Relaxed surfaces of Sr7Nb2O12 (P2/c)

Miller indices refer to the conventional cell with roughly a = 9.7 Å, b = 9.8 Å, c = 6.9 Å, beta = 91.1°. A slab's termination, or an adsorbate's site, needn't be the most stable one. Unless it was free, the lattice is the bulk crystal's, which may come from another functional.

A (100) slab (8 Nb, 48 O and 28 Sr atoms), relaxed in r2SCAN:
84
Lattice="6.8842 0 0 0 9.7973 0 0 0 34.7244" pbc="T T F"
Sr 5.045 1.052 7.966
O 3.936 3.416 8.427
O 0.349 6.176 8.517
O 2.996 0.821 9.041
O 6.142 9.018 8.988
Sr 2.613 5.692 9.396
Sr 6.022 4.264 9.546
Nb 6.679 7.394 9.816
Nb 3.155 2.509 9.931
O 1.367 3.117 9.927
O 4.83 6.699 10.023
O 5.338 1.829 10.185
O 1.688 7.945 10.257
Sr 0.596 0.628 10.749
Sr 3.99 9.061 10.787
O 3.758 4.114 11.137
O 0.295 5.645 11.25
O 2.884 1.489 11.736
O 6.267 8.378 11.772
Sr 4.988 2.463 12.519
Sr 1.512 3.84 12.546
Sr 4.974 6.019 12.509
Sr 1.44 7.315 12.568
O 0.2 1.452 13.244
O 3.57 8.358 13.253
O 6.175 4.084 13.916
O 2.733 5.703 13.905
Sr 5.901 9.152 14.237
Sr 2.471 0.664 14.25
O 4.745 1.789 14.857
O 1.283 7.996 14.906
O 1.7 3.038 14.975
O 5.137 6.778 14.953
Nb 6.76 2.476 15.127
Nb 3.307 7.327 15.122
Sr 3.827 4.099 15.695
Sr 0.377 5.708 15.707
O 0.189 0.79 16.012
O 3.626 9.011 16.013
O 6.174 3.498 16.632
O 2.742 6.29 16.628
Sr 4.866 0.909 17.361
Sr 1.417 8.888 17.363
O 3.541 3.507 18.097
O 0.109 6.299 18.093
O 2.657 0.786 18.711
O 6.094 9.008 18.712
Sr 5.906 4.089 19.018
Sr 2.455 5.698 19.03
Nb 2.976 2.47 19.602
Nb 6.407 7.322 19.597
O 4.583 6.759 19.749
O 5 1.802 19.818
O 1.146 3.019 19.772
O 1.537 8.009 19.868
Sr 0.382 0.645 20.488
Sr 3.812 9.133 20.474
O 3.55 4.094 20.819
O 0.107 5.714 20.808
O 2.713 1.439 21.471
O 6.082 8.346 21.48
Sr 4.843 2.482 22.156
Sr 1.308 3.778 22.216
Sr 4.771 5.957 22.179
Sr 1.295 7.334 22.206
O 0.016 1.419 22.952
O 3.399 8.308 22.988
O 5.988 4.152 23.474
O 2.525 5.683 23.587
Sr 2.293 0.737 23.938
Sr 5.687 9.169 23.975
O 4.595 1.852 24.467
O 0.945 7.968 24.539
O 1.453 3.098 24.702
O 4.916 6.68 24.797
Nb 3.128 7.289 24.793
Nb 6.488 2.404 24.908
Sr 0.26 5.534 25.178
Sr 3.67 4.105 25.329
O 0.141 0.779 25.737
O 3.287 8.977 25.683
O 5.934 3.621 26.207
O 2.347 6.381 26.297
Sr 1.238 8.745 26.758

A (100) slab (8 Nb, 48 O and 28 Sr atoms), relaxed in r2SCAN with the first 42 atoms held:
84
Lattice="6.8842 0 0 0 9.7973 0 0 0 33.9894" pbc="T T F"
Sr 4.963 2.473 12.531
Sr 1.521 3.831 12.531
Sr 4.963 5.966 12.531
Sr 1.521 7.324 12.531
O 0.169 1.442 13.263
O 3.611 8.355 13.263
O 6.185 4.094 13.901
O 2.743 5.703 13.901
Sr 2.478 0.666 14.25
Sr 5.92 9.131 14.25
O 4.739 1.804 14.877
O 1.297 7.994 14.877
O 1.697 3.036 14.971
O 5.139 6.761 14.971
Nb 6.758 2.469 15.128
Nb 3.316 7.328 15.128
Sr 3.827 4.098 15.701
Sr 0.385 5.7 15.701
O 0.189 0.79 16.021
O 3.631 9.007 16.021
O 6.177 3.505 16.627
O 2.735 6.292 16.627
Sr 4.863 0.913 17.362
Sr 1.42 8.884 17.362
O 3.548 3.505 18.097
O 0.106 6.292 18.097
O 2.652 0.79 18.703
O 6.094 9.007 18.703
Sr 5.898 4.098 19.024
Sr 2.456 5.7 19.024
Nb 2.967 2.469 19.596
Nb 6.409 7.328 19.596
O 4.986 1.804 19.848
O 1.144 3.036 19.754
O 4.586 6.761 19.754
O 1.544 7.994 19.848
Sr 0.363 0.666 20.474
Sr 3.805 9.131 20.474
O 3.54 4.094 20.824
O 0.097 5.703 20.824
O 2.671 1.442 21.462
O 6.114 8.355 21.462
Sr 5.048 0.978 7.785
Sr 1.606 8.819 7.785
O 3.916 3.422 8.431
O 0.474 6.375 8.431
O 2.904 0.757 8.956
O 6.346 9.041 8.956
Sr 6.072 4.19 9.384
Sr 2.63 5.607 9.384
Nb 3.179 2.466 9.897
O 1.377 3.107 9.945
O 4.819 6.69 9.945
Nb 6.621 7.332 9.897
O 5.241 1.775 10.165
O 1.799 8.022 10.165
Sr 0.551 0.683 10.838
Sr 3.994 9.114 10.838
O 3.761 4.096 11.107
O 0.319 5.701 11.107
O 2.865 1.464 11.705
O 6.307 8.334 11.705
Sr 4.759 2.493 22.224
Sr 1.316 7.305 22.224
Sr 1.321 3.776 22.28
Sr 4.764 6.021 22.28
O 6.878 1.526 22.883
O 3.435 8.271 22.883
O 6.016 4.175 23.52
O 2.574 5.622 23.52
Sr 2.254 0.677 24.264
Sr 5.696 9.121 24.264
O 4.585 1.876 24.504
O 1.143 7.922 24.504
O 1.46 3.134 24.698
O 4.902 6.664 24.698
Nb 6.462 2.48 24.937
Nb 3.02 7.318 24.937
Sr 3.615 4.116 25.456
Sr 0.173 5.682 25.456
O 0.155 0.876 25.612
O 3.597 8.922 25.612
O 5.923 3.673 26.256
O 2.48 6.125 26.256

A (010) slab (8 Nb, 48 O and 28 Sr atoms), relaxed in r2SCAN:
84
Lattice="6.8842 0 0 -0.2005 9.6622 0 0 0 33.3928" pbc="T T F"
O 6.393 1.443 7.804
O 3.733 8.22 7.804
Sr 4.162 3.178 7.914
Sr 5.964 6.484 7.914
Sr 1.721 0 8.208
O 6.366 4.205 8.413
O 3.76 5.458 8.413
O 2.028 2.367 8.71
O 1.214 7.295 8.71
Nb 0.172 2.63 9.221
Nb 3.07 7.032 9.221
Sr 5.163 0 9.308
O 4.945 2.371 10.017
O 5.181 7.292 10.017
O 0.412 0.708 10.309
O 2.83 8.954 10.309
Sr 5.063 4.831 10.918
O 0.468 3.432 10.977
O 2.773 6.23 10.977
Sr 2.675 1.732 11.176
Sr 0.567 7.93 11.176
Sr 6.136 1.72 12.417
Sr 3.99 7.942 12.417
O 3.825 3.51 12.6
O 6.301 6.152 12.6
Sr 1.621 4.831 12.692
O 3.809 0.732 13.23
O 6.316 8.93 13.23
O 1.505 2.342 13.606
O 1.736 7.32 13.606
Sr 1.721 0 14.285
Nb 3.524 2.599 14.274
Nb 6.602 7.063 14.274
O 5.352 2.432 14.813
O 4.774 7.23 14.813
O 2.941 4.092 15.314
O 0.301 5.57 15.314
Sr 5.163 0 15.612
O 2.958 1.37 15.896
Sr 0.581 3.172 15.883
Sr 2.661 6.49 15.883
O 0.284 8.292 15.896
O 6.4 1.37 17.497
Sr 4.023 3.172 17.51
Sr 6.103 6.49 17.51
O 3.726 8.292 17.497
Sr 1.721 0 17.781
O 6.383 4.092 18.078
O 3.743 5.57 18.078
O 1.909 2.432 18.58
O 1.332 7.23 18.58
Sr 5.163 0 19.108
Nb 0.082 2.599 19.119
Nb 3.16 7.063 19.119
O 4.948 2.342 19.787
O 5.178 7.32 19.787
O 0.367 0.732 20.163
O 2.874 8.93 20.163
Sr 5.063 4.831 20.701
O 0.383 3.51 20.793
O 2.859 6.152 20.793
Sr 2.694 1.72 20.976
Sr 0.548 7.942 20.976
Sr 6.117 1.732 22.216
Sr 4.009 7.93 22.216
O 3.91 3.432 22.416
O 6.216 6.23 22.416
Sr 1.621 4.831 22.474
O 3.854 0.708 23.084
O 6.272 8.954 23.084
O 1.503 2.371 23.376
O 1.738 7.292 23.376
Sr 1.721 0 24.085
Nb 3.614 2.63 24.172
Nb 6.512 7.032 24.172
O 5.47 2.367 24.683
O 4.656 7.295 24.683
O 2.924 4.205 24.98
O 0.318 5.458 24.98
Sr 5.163 0 25.185
Sr 0.719 3.178 25.479
Sr 2.522 6.484 25.479
O 2.951 1.443 25.589
O 0.291 8.22 25.589

A (10-1) slab (8 Nb, 48 O and 28 Sr atoms), relaxed in r2SCAN:
84
Lattice="9.7973 0 0 0 11.7487 0 0 0 26.5564" pbc="T T F"
Sr 2.816 10.592 7.441
O 3.572 6.498 7.932
O 1.466 8.832 7.887
O 1.334 0.512 8.055
O 7.816 2.95 8.122
O 6.807 8.965 8.252
O 4.028 0.79 8.494
Sr 9.01 8.713 8.824
Sr 8.927 1.128 8.942
Sr 5.667 2.813 8.927
Nb 2.455 7.515 8.921
Sr 9.148 4.647 8.973
Sr 5.652 7.147 9.094
O 0.732 6.676 9.21
Nb 2.386 1.57 9.292
O 3.772 9.078 9.325
Sr 5.689 10.707 9.257
O 0.891 2.814 9.417
O 6.655 1.029 10.337
O 3.524 2.885 10.262
O 6.145 4.837 10.302
O 7.995 6.986 10.444
O 8.498 10.594 10.629
O 2.065 0.603 10.841
O 2.885 6.958 10.78
O 8.899 4.636 11.57
Nb 7.202 5.591 11.659
Sr 0.574 6.735 11.693
O 5.795 10.547 11.723
Sr 3.949 4.918 11.754
Nb 7.423 0.167 11.861
Sr 0.949 2.909 11.879
Sr 4.239 0.964 11.962
O 5.7 7.015 12.015
Sr 7.418 8.764 11.976
Sr 3.856 8.87 11.958
O 9.039 1.169 12.114
Sr 0.75 10.9 12.26
O 1.694 5.024 13.124
O 6.598 4.696 13.241
O 1.437 8.721 13.17
O 6.397 1.063 13.252
O 3.4 2.853 13.305
O 3.199 10.968 13.315
O 8.36 6.944 13.386
O 8.103 10.641 13.433
Sr 9.047 4.765 14.297
O 0.758 2.746 14.443
O 4.097 8.649 14.542
Sr 5.558 2.952 14.594
Sr 5.941 6.794 14.598
Sr 2.379 6.901 14.58
Sr 8.848 1.007 14.677
Nb 2.374 3.749 14.695
O 4.002 5.118 14.833
Sr 5.849 10.747 14.802
Sr 9.223 8.93 14.863
Nb 2.596 10.073 14.897
O 0.898 11.029 14.986
O 7.732 3.313 15.715
O 6.912 8.707 15.776
O 1.299 5.07 15.927
O 1.802 8.678 16.112
O 3.143 2.887 16.219
O 6.273 1.031 16.295
O 3.652 10.827 16.255
O 8.907 1.102 17.139
O 6.025 6.587 17.231
Nb 7.411 2.346 17.264
Sr 4.108 4.958 17.299
O 9.065 8.988 17.347
Sr 4.146 8.517 17.462
Sr 4.131 1.102 17.63
Sr 0.87 2.788 17.614
Nb 7.343 8.15 17.635
Sr 0.649 11.017 17.584
Sr 0.787 6.951 17.733
O 5.769 3.125 18.062
O 2.99 6.699 18.305
O 1.982 0.966 18.434
O 8.463 3.404 18.501
O 6.225 9.167 18.624
O 8.331 6.832 18.67
Sr 6.982 5.072 19.115
